Relaxed structures from a DFT study of a vacancy of Zr in free-standing monolayer 1T-ZrSe2

They can include metastable forms and reference structures, such as a clean host or a free molecule. Learned potentials proposed many of the starting structures, and made any amorphous part.

A slab (Se72Zr35, charge +2), relaxed in r2SCAN+rVV10:
107
Lattice="22.7573 0 0 -11.3786 19.7084 0 0 0 19" pbc="T T F"
Se 20.857 1.242 7.586
Se 7.561 17.354 7.636
Se 16.972 1.163 7.666
Se 3.722 17.53 7.747
Se 18.944 4.477 7.832
Se 5.668 14.141 7.771
Se 9.525 14.068 7.821
Se 1.837 14.224 7.807
Se 13.236 1.134 7.881
Se 15.162 4.424 7.914
Se 1.936 7.623 7.946
Se -1.892 7.651 7.937
Se -0.039 10.938 7.883
Se 3.788 10.893 7.856
Se 7.609 10.865 7.889
Se -1.973 14.26 7.919
Se -0.07 17.557 7.886
Se 9.449 1.145 8.005
Se 0.279 4.293 8.048
Se 11.376 4.404 8.001
Se 5.732 7.615 7.97
Se 9.509 7.643 8.012
Se 13.29 7.685 8.013
Se 17.068 7.703 7.992
Se 11.411 10.937 8.008
Se -3.838 10.975 7.971
Se 15.146 11.022 8.046
Se -5.776 14.306 8.038
Se -3.883 17.588 8.034
Se 7.586 4.372 8.097
Se 13.245 14.379 8.083
Se 5.599 1.127 8.235
Se 3.82 4.312 8.172
Se -7.724 17.763 8.272
Se 11.155 17.86 8.465
Zr 19.008 0.03 8.927
Zr 20.838 3.226 9.186
Zr 5.627 16.423 9.232
Zr 3.746 13.139 9.344
Zr 9.274 16.148 9.338
Zr 17.081 3.273 9.378
Zr 1.877 9.865 9.431
Zr 7.498 13.032 9.387
Zr -0.022 13.145 9.421
Zr 1.873 16.42 9.365
Zr 3.839 19.696 9.354
Zr 11.44 0.011 9.492
Zr 13.313 3.282 9.5
Zr -0.03 6.593 9.474
Zr 3.856 6.647 9.547
Zr 5.676 9.849 9.466
Zr -1.911 9.872 9.489
Zr -3.806 13.153 9.534
Zr -1.9 16.437 9.488
Zr 7.701 0.05 9.612
Zr 9.544 3.321 9.625
Zr -3.771 6.542 9.557
Zr 7.643 6.588 9.618
Zr 11.429 6.571 9.59
Zr 15.197 6.576 9.55
Zr 9.5 9.828 9.552
Zr 17.071 9.842 9.574
Zr 13.28 9.854 9.602
Zr 11.343 13.1 9.591
Zr -5.702 16.423 9.59
Zr 15.151 13.132 9.651
Zr 13.211 16.384 9.742
Se 0.989 0.777 9.767
Zr 5.785 3.352 9.787
Zr 2.031 3.533 9.933
Zr 4.061 0.021 10.041
Se 9.787 18.558 10.337
Se 5.842 18.626 10.744
Se 19.054 2.008 10.771
Se 3.794 15.338 10.885
Se 7.449 15.304 10.94
Se 15.26 2.134 10.972
Se -1.873 5.371 10.993
Se 17.106 5.379 11.05
Se 0.004 8.767 11.036
Se -1.884 12.065 11.049
Se 1.887 12.067 10.97
Se 5.632 12.067 10.986
Se 0.018 15.334 10.992
Se 1.968 18.591 10.964
Se 11.464 2.165 11.103
Se 13.322 5.446 11.114
Se 15.193 8.745 11.143
Se -3.77 8.766 11.092
Se 3.774 8.825 11.068
Se 7.563 8.816 11.105
Se -5.69 12.085 11.143
Se 9.39 12.059 11.064
Se 11.207 15.301 11.114
Se -3.796 15.356 11.107
Se -1.836 18.599 11.107
Se 7.7 2.194 11.241
Se -0.044 2.345 11.217
Se 9.528 5.499 11.18
Se 5.716 5.596 11.215
Se 11.375 8.772 11.15
Se 13.241 12.056 11.169
Se -7.641 15.402 11.244
Se 1.901 5.676 11.271
Se -9.529 18.862 11.338
Se 3.903 2.321 11.414
Se -5.536 18.567 11.37

A slab (Se72Zr35, charge +2), relaxed in r2SCAN+rVV10:
107
Lattice="22.7573 0 0 -11.3786 19.7084 0 0 0 19" pbc="T T F"
Se 20.747 1.233 7.58
Se 16.893 1.168 7.841
Se 18.751 4.56 7.843
Se 7.522 17.317 7.807
Se 2.126 1.187 8.005
Se 9.507 14.037 8.04
Se 5.658 14.121 8.036
Se 3.714 17.503 7.99
Se 13.236 1.139 8.117
Se 0.159 4.28 8.13
Se 3.999 4.432 8.127
Se 15.109 4.455 8.127
Se -1.899 7.671 8.117
Se -0.02 10.932 8.129
Se 3.792 10.884 8.133
Se 1.847 14.204 8.085
Se -0.041 17.531 8.126
Se 9.52 1.147 8.195
Se 5.809 1.169 8.183
Se 7.69 4.432 8.24
Se 11.402 4.429 8.231
Se 1.941 7.627 8.152
Se 5.746 7.637 8.211
Se 17.019 7.727 8.192
Se 7.608 10.858 8.163
Se -3.836 10.967 8.194
Se -1.94 14.236 8.158
Se -5.753 14.262 8.223
Se -3.816 17.543 8.181
Se -7.674 17.579 8.245
Se 9.526 7.666 8.27
Se 13.274 7.698 8.268
Se 11.402 10.929 8.261
Se 15.132 11.015 8.268
Se 13.232 14.338 8.251
Se 11.114 17.877 8.575
Zr 18.983 0.03 9.006
Zr 20.605 3.335 9.045
Zr 9.28 16.154 9.496
Zr 5.633 16.417 9.482
Zr 16.992 3.273 9.551
Zr 2.21 3.412 9.634
Zr -0.016 6.53 9.649
Zr 3.749 13.125 9.628
Zr 1.882 16.404 9.635
Zr 3.83 19.672 9.572
Zr 7.698 0.012 9.749
Zr 4.014 0.064 9.748
Zr 13.287 3.277 9.745
Zr -3.803 6.609 9.705
Zr 1.868 9.841 9.688
Zr 5.678 9.843 9.74
Zr -1.899 9.855 9.701
Zr 7.498 13.036 9.652
Zr -0.02 13.128 9.698
Zr -5.687 16.447 9.735
Zr -1.887 16.419 9.722
Zr 0.058 19.699 9.713
Zr 5.863 3.341 9.813
Zr 9.566 3.305 9.822
Zr 3.847 6.643 9.78
Zr 15.18 6.592 9.804
Zr 9.501 9.84 9.83
Zr -5.7 9.877 9.79
Zr 11.351 13.116 9.823
Zr -7.603 13.165 9.838
Zr -3.803 13.157 9.753
Zr 13.209 16.427 9.822
Se 0.771 0.977 9.917
Zr 7.65 6.599 9.853
Zr 11.424 6.583 9.859
Zr 13.274 9.869 9.857
Se 9.768 18.604 10.449
Se 19.135 2.061 10.812
Se 5.881 18.658 10.925
Se -1.924 5.242 11.021
Se 15.278 2.135 11.191
Se 17.119 5.373 11.223
Se -0.013 8.695 11.244
Se 1.886 12.032 11.241
Se 3.81 15.337 11.152
Se 7.486 15.338 11.161
Se 1.98 18.595 11.205
Se 11.456 2.158 11.337
Se 3.888 2.266 11.31
Se 1.898 5.437 11.26
Se -3.777 8.735 11.294
Se 3.772 8.782 11.318
Se -1.898 12.034 11.282
Se 5.646 12.064 11.261
Se 9.406 12.079 11.32
Se 0.016 15.325 11.252
Se -3.813 15.36 11.303
Se 11.234 15.36 11.265
Se -5.631 18.644 11.329
Se -1.844 18.603 11.303
Se -9.497 18.998 11.279
Se 7.663 2.18 11.369
Se 13.324 5.442 11.366
Se 5.715 5.507 11.37
Se 9.523 5.474 11.41
Se 7.566 8.796 11.372
Se 11.384 8.779 11.42
Se 15.201 8.76 11.383
Se -5.703 12.097 11.358
Se 13.255 12.091 11.393
Se -7.666 15.47 11.378

A slab (Se72Zr35, charge +2), relaxed in r2SCAN+rVV10:
107
Lattice="22.7573 0 0 -11.3786 19.7084 0 0 0 19" pbc="T T F"
Se 20.8 1.205 7.643
Se 18.703 4.555 7.725
Se 11.479 17.417 7.775
Se 7.595 17.505 7.773
Se 16.921 1.166 7.852
Se 0.108 4.317 7.918
Se -1.933 7.7 7.946
Se 9.489 14.065 7.855
Se 13.323 14.067 7.911
Se 3.912 4.385 8.01
Se 15.064 4.429 8.043
Se 1.953 7.669 7.989
Se 11.38 10.844 8.047
Se 3.824 10.945 8.023
Se 7.596 10.896 8.048
Se -3.822 10.957 8.045
Se 0.001 10.967 8
Se -5.697 14.216 8.039
Se -1.901 14.244 8.041
Se 1.9 14.245 8.01
Se 5.706 14.212 7.963
Se 3.778 17.539 7.973
Se -7.547 17.615 8.005
Se 5.648 1.116 8.146
Se 9.457 1.121 8.134
Se 13.23 1.12 8.078
Se 5.728 7.636 8.095
Se 13.231 7.641 8.132
Se 16.991 7.695 8.052
Se 15.157 10.91 8.083
Se -3.788 17.542 8.064
Se -0.005 17.539 8.061
Se 7.578 4.367 8.185
Se 11.338 4.384 8.157
Se 9.476 7.618 8.151
Se 1.302 0.843 8.723
Zr 20.566 3.417 8.957
Zr 19.022 0.134 9.103
Zr 9.606 16.371 9.146
Zr 13.226 16.284 9.271
Zr 2.09 3.459 9.446
Zr -0.043 6.587 9.435
Zr 16.953 3.299 9.502
Zr 1.891 9.879 9.545
Zr 11.366 13.065 9.52
Zr 5.766 16.462 9.458
Zr 18.915 6.649 9.562
Zr 3.831 6.682 9.631
Zr -1.886 9.88 9.555
Zr 5.712 9.907 9.622
Zr 17.05 9.872 9.645
Zr -3.773 13.136 9.611
Zr 15.172 13.11 9.642
Zr 0.024 13.157 9.593
Zr 3.814 13.171 9.56
Zr 7.597 13.178 9.559
Zr -5.696 16.371 9.566
Zr -1.882 16.411 9.618
Zr 1.933 16.424 9.583
Zr 3.84 19.679 9.569
Zr 13.24 3.271 9.681
Zr 7.602 6.579 9.75
Zr 15.144 6.581 9.687
Zr 9.47 9.84 9.665
Zr 13.268 9.834 9.685
Zr -7.488 19.66 9.679
Zr -3.742 19.673 9.656
Zr 0.036 19.689 9.65
Zr 5.768 3.286 9.797
Zr 9.502 3.284 9.752
Zr 11.378 6.574 9.754
Se 0.323 0.173 10.826
Se 19.109 2.226 10.8
Se 9.607 18.665 10.828
Se -1.909 5.305 10.876
Se 11.354 15.358 10.927
Se 7.72 15.437 10.97
Se 5.89 18.689 10.952
Se 1.832 5.413 11.085
Se 17.105 5.433 11.125
Se 0.001 8.695 11.08
Se 1.919 12.044 11.13
Se 9.489 12.092 11.146
Se -7.668 15.369 11.087
Se 3.882 15.371 11.089
Se 3.682 2.211 11.168
Se 15.242 2.175 11.151
Se -3.758 8.739 11.153
Se 3.755 8.776 11.183
Se 7.563 8.799 11.247
Se 15.183 8.764 11.241
Se -1.877 12.03 11.154
Se -5.682 12.056 11.197
Se 5.707 12.087 11.15
Se 13.24 12.072 11.175
Se -3.814 15.336 11.166
Se 0.03 15.33 11.161
Se -5.741 18.565 11.238
Se -1.913 18.588 11.221
Se 1.951 18.607 11.168
Se 7.577 2.137 11.299
Se 11.398 2.154 11.27
Se 5.634 5.502 11.262
Se 9.469 5.466 11.316
Se 13.289 5.454 11.269
Se 11.366 8.779 11.269
Se -9.383 18.302 11.357

A slab (Se72Zr35, charge +2, net moment 2 μB), relaxed in r2SCAN+rVV10:
107
Lattice="22.7573 0 0 -11.3786 19.7084 0 0 0 19" pbc="T T F"
Se 20.728 1.175 7.339
Se 16.96 1.109 7.636
Se 18.901 4.472 7.636
Se 0.21 4.489 7.717
Se 7.599 17.287 7.716
Se 15.143 4.399 7.822
Se -1.893 7.724 7.815
Se 3.745 17.491 7.814
Se 13.233 1.088 7.874
Se 3.927 4.405 7.939
Se 11.359 4.379 7.942
Se 1.971 7.714 7.874
Se 5.737 7.669 7.936
Se 13.269 7.686 7.942
Se 17.055 7.709 7.874
Se 3.809 10.943 7.902
Se 7.608 10.91 7.936
Se -3.829 11.011 7.934
Se -0.014 10.986 7.887
Se 5.687 14.149 7.874
Se 9.53 14.11 7.939
Se 1.861 14.232 7.887
Se -0.069 17.524 7.933
Se 9.415 1.089 8.007
Se 7.583 4.363 8.021
Se 9.496 7.66 7.974
Se 11.394 10.964 8.022
Se 15.146 11.015 8.008
Se -1.958 14.272 7.967
Se -5.761 14.333 8.085
Se -3.912 17.535 8.085
Se 5.509 1.033 8.23
Se 13.241 14.425 8.23
Se -7.784 17.636 8.377
Se 1.54 1.067 8.605
Se 11.229 17.845 8.603
Zr 19.05 0.006 8.883
Zr -1.856 3.213 8.883
Zr 17.12 3.258 9.255
Zr -0.017 6.591 9.344
Zr 5.665 16.432 9.343
Zr 13.308 3.264 9.437
Zr -3.755 6.542 9.37
Zr 15.209 6.556 9.437
Zr -1.912 9.871 9.444
Zr 1.872 9.882 9.446
Zr 3.76 13.151 9.445
Zr 1.877 16.433 9.444
Zr 3.839 19.694 9.37
Zr 11.379 0.003 9.5
Zr 2.036 3.53 9.5
Zr 11.414 6.552 9.52
Zr 3.844 6.661 9.501
Zr -5.689 9.857 9.501
Zr 5.689 9.857 9.501
Zr 7.534 13.053 9.501
Zr -0.035 13.162 9.482
Zr 9.342 16.185 9.499
Zr 7.54 0.021 9.63
Zr 9.502 3.281 9.557
Zr 7.619 6.563 9.557
Zr 9.507 9.833 9.557
Zr 13.291 9.843 9.557
Zr -3.83 13.159 9.565
Zr 15.133 13.173 9.631
Zr -1.93 16.451 9.564
Zr 5.714 3.282 9.657
Zr 11.396 13.124 9.657
Zr -5.742 16.457 9.746
Zr 3.707 0.001 10.117
Zr -9.522 16.502 10.118
Se 0.15 1.871 10.398
Se 9.838 18.649 10.396
Se 19.163 2.078 10.624
Se -1.863 5.289 10.77
Se 5.87 18.682 10.77
Se 15.291 2.179 10.915
Se 17.14 5.381 10.916
Se 13.337 5.442 11.034
Se -3.768 8.699 10.994
Se -0.016 8.75 10.98
Se 1.883 12.055 11.028
Se 3.796 15.352 10.98
Se 1.964 18.627 10.993
Se 11.448 2.191 11.067
Se 9.518 5.482 11.115
Se 1.848 5.604 11.062
Se 5.692 5.565 11.128
Se 11.393 8.729 11.115
Se 15.208 8.703 11.068
Se 3.771 8.804 11.066
Se 7.57 8.771 11.101
Se -5.677 12.005 11.127
Se -1.89 12.028 11.06
Se 5.642 12.046 11.066
Se 9.408 12.002 11.128
Se 0.019 15.336 11.06
Se 7.453 15.311 11.061
Se -1.854 18.627 11.127
Se 7.633 2.223 11.186
Se 13.272 11.991 11.187
Se -3.764 15.316 11.179
Se 3.779 2.428 11.284
Se 11.168 15.226 11.283
Se -7.522 15.243 11.365
Se -5.581 18.606 11.364
Se -9.35 18.54 11.661

A slab (Se72Zr35), relaxed in r2SCAN+rVV10:
107
Lattice="22.7573 0 0 -11.3786 19.7084 0 0 0 19" pbc="T T F"
Se 20.736 1.165 7.287
Se 16.95 1.101 7.613
Se 18.897 4.474 7.613
Se 0.224 4.477 7.695
Se 7.61 17.272 7.696
Se 15.139 4.396 7.823
Se -1.9 7.719 7.797
Se 3.741 17.489 7.798
Se 13.227 1.088 7.877
Se 3.936 4.387 7.948
Se 1.98 7.696 7.859
Se 5.747 7.655 7.948
Se 17.047 7.706 7.877
Se 3.82 10.931 7.886
Se 7.621 10.901 7.95
Se -3.839 11.01 7.93
Se -0.021 10.979 7.864
Se 5.701 14.141 7.862
Se 1.857 14.232 7.865
Se -0.078 17.524 7.93
Se 9.407 1.087 8.021
Se 7.582 4.359 8.05
Se 11.357 4.379 7.961
Se 9.494 7.656 8.008
Se 13.262 7.68 7.961
Se 15.137 11.014 8.022
Se 9.546 14.104 7.951
Se -1.967 14.272 7.961
Se 11.392 10.959 8.051
Se -5.771 14.339 8.1
Se -3.927 17.533 8.1
Se 5.494 1.026 8.264
Se 13.234 14.434 8.264
Se -7.802 17.642 8.424
Se 1.558 1.052 8.621
Se 11.242 17.833 8.631
Zr 19.052 0.003 8.828
Zr 20.899 3.201 8.829
Zr 17.119 3.253 9.235
Zr -0.019 6.585 9.317
Zr 5.663 16.427 9.317
Zr 13.307 3.256 9.442
Zr -3.752 6.534 9.359
Zr 15.21 6.552 9.442
Zr -1.913 9.865 9.426
Zr 1.867 9.878 9.41
Zr 3.754 13.147 9.412
Zr 1.876 16.429 9.428
Zr 3.842 19.686 9.36
Zr 2.037 3.524 9.497
Zr 11.417 6.545 9.546
Zr 3.846 6.659 9.499
Zr -5.69 9.851 9.501
Zr 5.689 9.852 9.501
Zr 7.532 13.044 9.502
Zr -0.039 13.159 9.456
Zr 9.341 16.18 9.502
Zr -0.001 19.706 9.501
Zr 7.536 0.017 9.642
Zr 9.502 3.275 9.574
Zr 7.623 6.556 9.59
Zr 9.51 9.825 9.591
Zr 13.291 9.839 9.575
Zr -3.832 13.151 9.561
Zr 15.129 13.17 9.642
Zr -1.929 16.447 9.561
Zr 5.715 3.276 9.683
Zr 11.396 13.119 9.684
Zr -5.741 16.451 9.766
Zr -9.522 16.502 10.171
Zr -7.675 19.699 10.172
Se 0.136 1.871 10.37
Se 9.818 18.651 10.378
Se 19.181 2.062 10.576
Se -1.856 5.27 10.736
Se 5.884 18.677 10.736
Se 15.305 2.171 10.902
Se 17.149 5.364 10.902
Se 13.345 5.432 11.042
Se 1.832 5.599 11.049
Se -3.76 8.689 10.98
Se -0.014 8.744 10.95
Se -1.885 12.023 11.041
Se 1.884 12.047 10.994
Se 0.021 15.324 11.041
Se 3.796 15.344 10.952
Se 1.971 18.616 10.981
Se 11.455 2.18 11.072
Se 9.52 5.471 11.137
Se 5.676 5.562 11.139
Se 11.398 8.724 11.138
Se 15.217 8.694 11.072
Se 3.757 8.802 11.051
Se 7.558 8.772 11.115
Se -5.671 11.998 11.125
Se 5.631 12.048 11.053
Se 9.398 12.008 11.141
Se 7.442 15.317 11.051
Se -1.85 18.616 11.125
Se 7.636 2.214 11.203
Se 13.277 11.985 11.204
Se -3.762 15.308 11.179
Se 3.767 2.432 11.303
Se 11.154 15.227 11.305
Se -7.52 15.23 11.387
Se -5.573 18.602 11.388
Se -9.358 18.539 11.713

A slab (Se72Zr35), relaxed in r2SCAN+rVV10:
107
Lattice="22.7573 0 0 -11.3786 19.7084 0 0 0 19" pbc="T T F"
Se 20.794 1.179 7.358
Se 16.927 1.11 7.631
Se 18.906 4.511 7.632
Se 7.593 17.335 7.713
Se 0.226 4.482 7.81
Se 13.135 1.139 7.908
Se 15.073 4.435 7.86
Se -1.87 7.737 7.897
Se 17.054 7.735 7.921
Se 5.699 14.104 7.925
Se 3.809 17.494 7.927
Se 1.983 7.696 7.998
Se 13.227 7.7 8.015
Se 7.597 10.846 8.019
Se 3.812 10.935 8.019
Se -3.81 11.025 8.029
Se 0.008 10.983 8.005
Se 9.51 14.138 7.998
Se 1.888 14.228 8.003
Se 3.893 4.351 8.096
Se 11.332 4.37 8.067
Se 5.716 7.617 8.078
Se 9.474 7.629 8.086
Se 11.375 10.968 8.081
Se 15.153 11.016 8.076
Se -1.931 14.272 8.084
Se -0.054 17.543 8.073
Se 9.438 1.089 8.158
Se 7.576 4.348 8.173
Se -5.735 14.327 8.175
Se 13.267 14.337 8.217
Se -3.873 17.536 8.204
Se 5.553 1.049 8.324
Se 11.364 17.604 8.335
Se -7.672 17.66 8.381
Se 1.531 1.018 8.626
Zr 19.046 0.072 8.804
Zr 20.871 3.238 8.907
Zr 15.025 0.112 9.229
Zr 17.099 3.308 9.22
Zr -3.761 6.579 9.409
Zr -0.021 6.563 9.446
Zr 5.736 16.309 9.364
Zr 15.213 6.594 9.461
Zr -1.903 9.875 9.544
Zr 7.606 13.109 9.542
Zr 1.913 16.422 9.536
Zr 9.475 16.382 9.457
Zr 13.268 3.362 9.568
Zr 1.995 3.455 9.636
Zr 3.832 6.641 9.647
Zr 11.381 6.601 9.626
Zr 1.872 9.849 9.569
Zr 9.487 9.848 9.638
Zr -5.699 9.894 9.569
Zr 5.712 9.866 9.616
Zr 13.294 9.868 9.612
Zr 3.775 13.097 9.579
Zr -0.017 13.164 9.596
Zr 7.507 0.009 9.749
Zr 9.483 3.284 9.72
Zr 7.595 6.547 9.702
Zr 11.391 13.139 9.679
Zr -3.826 13.157 9.673
Zr 15.122 13.213 9.719
Zr -1.928 16.429 9.677
Zr -0.066 19.686 9.683
Zr 5.69 3.262 9.8
Zr -5.761 16.439 9.838
Zr 13.136 16.549 9.931
Zr -7.702 19.661 10.169
Se 0.074 1.72 10.386
Se 19.098 2.158 10.58
Se -1.898 5.273 10.82
Se 15.319 2.132 10.9
Se 17.121 5.383 10.925
Se 6.232 18.539 10.993
Se 8.638 18.555 11.024
Se 2.074 18.671 11.043
Se 13.363 5.471 11.123
Se -3.776 8.684 11.057
Se -0.023 8.737 11.084
Se 15.201 8.714 11.119
Se 5.668 12.029 11.147
Se 1.902 12.051 11.146
Se 7.505 15.233 11.058
Se 3.859 15.377 11.051
Se 11.468 2.203 11.193
Se 9.524 5.493 11.248
Se 1.8 5.551 11.176
Se 11.404 8.744 11.198
Se 3.762 8.778 11.186
Se 7.584 8.78 11.212
Se -5.675 11.998 11.212
Se -1.879 12.027 11.162
Se 9.442 12.017 11.187
Se 13.247 12.012 11.243
Se 0.063 15.342 11.163
Se 7.622 2.201 11.326
Se 5.679 5.542 11.272
Se -3.758 15.312 11.282
Se 11.165 15.311 11.269
Se -1.843 18.604 11.276
Se 3.745 2.368 11.392
Se -7.589 15.27 11.378
Se -5.595 18.594 11.459
Se -9.386 18.491 11.642

A slab (Se72Zr35), relaxed in r2SCAN+rVV10:
107
Lattice="22.7573 0 0 -11.3786 19.7084 0 0 0 19" pbc="T T F"
Se 20.687 1.137 7.439
Se 16.97 1.099 7.697
Se 0.168 4.431 7.749
Se 18.883 4.47 7.655
Se 15.109 4.41 7.825
Se -1.902 7.703 7.816
Se 7.618 17.374 7.77
Se 3.768 17.487 7.849
Se 13.224 1.096 7.894
Se 5.71 7.638 7.949
Se 1.959 7.684 7.881
Se 13.24 7.696 7.931
Se 17.042 7.713 7.863
Se 7.59 10.922 7.944
Se -3.819 11.002 7.922
Se -0.006 10.974 7.891
Se 3.81 10.951 7.913
Se 1.883 14.23 7.912
Se 5.696 14.19 7.894
Se 9.433 1.086 8.02
Se 3.871 4.336 7.962
Se 7.562 4.349 8.034
Se 11.337 4.377 7.952
Se 9.471 7.659 7.973
Se 11.377 10.981 7.997
Se 15.141 11.018 7.988
Se 9.517 14.169 7.964
Se -1.929 14.269 7.975
Se -0.043 17.52 7.959
Se -5.736 14.313 8.074
Se 13.268 14.352 8.138
Se 11.496 17.417 8.125
Se -3.865 17.52 8.086
Se 5.547 1.031 8.207
Se -7.646 17.63 8.295
Se 1.441 0.951 8.606
Zr 20.848 3.166 8.937
Zr 7.666 19.698 9.091
Zr 17.093 3.261 9.261
Zr -0.042 6.553 9.348
Zr -3.772 6.534 9.379
Zr 15.188 6.562 9.42
Zr -1.907 9.86 9.436
Zr 1.878 9.851 9.445
Zr 5.714 16.422 9.402
Zr 3.835 19.698 9.37
Zr 13.29 3.271 9.456
Zr 1.987 3.447 9.513
Zr 3.831 6.639 9.507
Zr 11.392 6.568 9.517
Zr 17.06 9.849 9.478
Zr 5.713 9.897 9.504
Zr 9.482 9.85 9.532
Zr 13.276 9.864 9.535
Zr -3.814 13.146 9.549
Zr 3.788 13.139 9.477
Zr -0.009 13.151 9.489
Zr 7.612 13.186 9.506
Zr 1.904 16.431 9.471
Zr 9.529 16.506 9.506
Zr -0.001 19.699 9.524
Zr 7.544 0.001 9.623
Zr 9.49 3.279 9.57
Zr 7.589 6.552 9.563
Zr 11.364 13.159 9.611
Zr 15.142 13.17 9.632
Zr -1.912 16.435 9.583
Zr 5.693 3.242 9.663
Zr -5.723 16.434 9.743
Zr 13.228 16.488 9.913
Zr -7.685 19.641 10.067
Se 0.096 1.728 10.408
Se 19.091 2.193 10.709
Se -1.887 5.323 10.8
Se 15.263 2.19 10.93
Se 17.104 5.414 10.916
Se 5.794 18.671 10.868
Se 9.35 18.673 10.869
Se 13.321 5.465 11.03
Se -3.78 8.713 10.984
Se -0.018 8.728 10.975
Se 15.194 8.723 11.045
Se 1.895 12.033 11.034
Se 3.819 15.346 11.012
Se 7.513 15.329 11.047
Se 1.969 18.625 11.016
Se 11.436 2.194 11.082
Se 1.818 5.529 11.054
Se 5.674 5.541 11.129
Se 9.505 5.483 11.116
Se 11.381 8.746 11.095
Se 3.757 8.768 11.06
Se 7.576 8.776 11.095
Se -5.665 12 11.109
Se -1.88 12.009 11.054
Se 5.661 12.034 11.066
Se 9.439 12.027 11.117
Se 0.043 15.316 11.074
Se -1.843 18.617 11.139
Se 7.621 2.203 11.191
Se 13.263 12.006 11.157
Se -3.736 15.291 11.179
Se 11.24 15.285 11.24
Se 3.752 2.359 11.266
Se -7.534 15.246 11.307
Se -5.572 18.59 11.347
Se -9.364 18.486 11.561

A slab (Se72Zr35, charge +1, net moment 1 μB), relaxed in r2SCAN+rVV10:
107
Lattice="22.7573 0 0 -11.3786 19.7084 0 0 0 19" pbc="T T F"
Se 20.726 1.172 7.325
Se 16.955 1.111 7.637
Se 18.892 4.467 7.638
Se 0.209 4.476 7.71
Se 7.605 17.287 7.707
Se 15.138 4.397 7.843
Se -1.903 7.715 7.805
Se 3.743 17.496 7.802
Se 13.229 1.092 7.885
Se 3.929 4.388 7.943
Se 1.976 7.698 7.861
Se 5.744 7.654 7.943
Se 17.046 7.702 7.886
Se 3.816 10.932 7.884
Se 7.619 10.902 7.941
Se -3.838 11.005 7.931
Se -0.021 10.979 7.865
Se 5.697 14.144 7.859
Se 9.541 14.106 7.94
Se 1.857 14.232 7.864
Se -0.074 17.527 7.93
Se 9.413 1.091 8.02
Se 7.583 4.359 8.045
Se 11.357 4.378 7.967
Se 9.496 7.653 8.002
Se 13.263 7.68 7.967
Se 11.393 10.958 8.043
Se 15.139 11.007 8.02
Se -1.964 14.27 7.957
Se -5.768 14.328 8.085
Se -3.916 17.536 8.085
Se 5.508 1.033 8.242
Se 13.237 14.418 8.241
Se -7.791 17.634 8.382
Se 1.544 1.057 8.608
Se 11.232 17.839 8.607
Zr 19.044 0.003 8.872
Zr 20.896 3.21 8.872
Zr 17.119 3.253 9.266
Zr -0.021 6.589 9.323
Zr 5.66 16.428 9.32
Zr -3.755 6.537 9.374
Zr -1.914 9.868 9.429
Zr 1.868 9.878 9.414
Zr 3.756 13.148 9.412
Zr 1.874 16.428 9.427
Zr 3.838 19.688 9.372
Zr 13.309 3.258 9.457
Zr 2.036 3.525 9.5
Zr 15.209 6.55 9.457
Zr 3.844 6.656 9.497
Zr -5.69 9.852 9.506
Zr 5.689 9.852 9.495
Zr 7.534 13.048 9.495
Zr -0.038 13.158 9.458
Zr 9.342 16.179 9.494
Zr -0.001 19.706 9.505
Zr 7.54 0.016 9.635
Zr 9.505 3.276 9.579
Zr 11.416 6.546 9.55
Zr 7.621 6.556 9.584
Zr 9.509 9.826 9.583
Zr 13.292 9.836 9.579
Zr -3.831 13.154 9.557
Zr 15.132 13.167 9.635
Zr -1.931 16.446 9.557
Zr 5.718 3.276 9.677
Zr 11.398 13.116 9.675
Zr -5.741 16.451 9.741
Zr -9.519 16.495 10.125
Zr -7.669 19.7 10.126
Se 0.145 1.864 10.386
Se 9.834 18.647 10.385
Se 19.173 2.067 10.617
Se -1.855 5.284 10.76
Se 5.872 18.668 10.758
Se 15.297 2.166 10.924
Se 17.148 5.374 10.924
Se -3.759 8.696 10.989
Se -0.011 8.745 10.958
Se -1.883 12.023 11.043
Se 1.886 12.048 10.998
Se 5.636 12.048 11.05
Se 0.023 15.325 11.042
Se 3.798 15.342 10.955
Se 1.966 18.612 10.988
Se 11.448 2.178 11.081
Se 13.34 5.435 11.055
Se 9.516 5.474 11.139
Se 1.84 5.597 11.054
Se 5.679 5.561 11.136
Se 11.394 8.728 11.139
Se 15.214 8.701 11.081
Se 3.762 8.802 11.051
Se 7.559 8.773 11.11
Se -5.67 12.003 11.126
Se 9.4 12.007 11.135
Se 7.45 15.314 11.05
Se -1.854 18.613 11.126
Se 7.63 2.21 11.202
Se 13.276 11.992 11.201
Se -3.761 15.308 11.17
Se 3.77 2.418 11.289
Se 11.167 15.231 11.287
Se -7.517 15.239 11.367
Se -5.58 18.594 11.367
Se -9.346 18.531 11.675
